Relaxed point defects in SnV2O7 (Pa-3)

Each is one defect in a periodic cell, named by the atoms that it adds and removes. Nearby atoms may have rearranged, and its site needn't be the most stable one. Unless it was free, the lattice is the bulk crystal's, which may come from another functional.

One interstitial O atom (O29Sn4V8), relaxed in r2SCAN with the lattice free:
41
Lattice="8.7901 0.0153 0.0209 0.0154 8.8222 0.0599 0.0208 0.0598 8.7813" pbc="T T T"
Sn 0.051 0.027 0.014
O 4.41 8.671 0.11
O 6.177 3.627 0.56
O 7.059 8.027 0.618
O 8.244 1.817 0.849
O 4.587 6.156 0.913
V 7.773 3.419 1.052
V 5.537 7.795 1.261
O 3.567 3.735 1.744
O 0.85 8.335 1.865
O 5.592 6.112 1.954
O 7.969 3.888 2.654
O 5.359 8.656 2.683
V 3.37 3.434 3.39
V 1.071 7.843 3.453
O 0.564 6.244 3.604
O 3.806 1.856 3.735
O 1.768 3.66 3.834
O 2.699 8.015 3.869
O 0.042 0.036 4.42
Sn 4.421 0.073 4.442
O 4.364 4.503 4.374
Sn 8.794 4.47 4.419
O 7.006 5.239 4.94
O 6.193 0.91 5.028
O 5.035 7.095 5.183
O 8.3 2.683 5.262
V 5.412 5.474 5.399
V 7.813 1.084 5.451
O 3.553 0.414 6.227
O 0.773 5.07 6.178
O 5.213 5.035 7.017
O 8.023 0.611 7.051
V 3.461 0.943 7.827
V 1.032 5.496 7.783
O 4.021 2.545 7.899
O 0.651 7.117 8.053
O 2.634 5.179 8.189
O 1.844 0.919 8.316
Sn 4.386 4.328 8.732
O 8.802 4.507 8.821
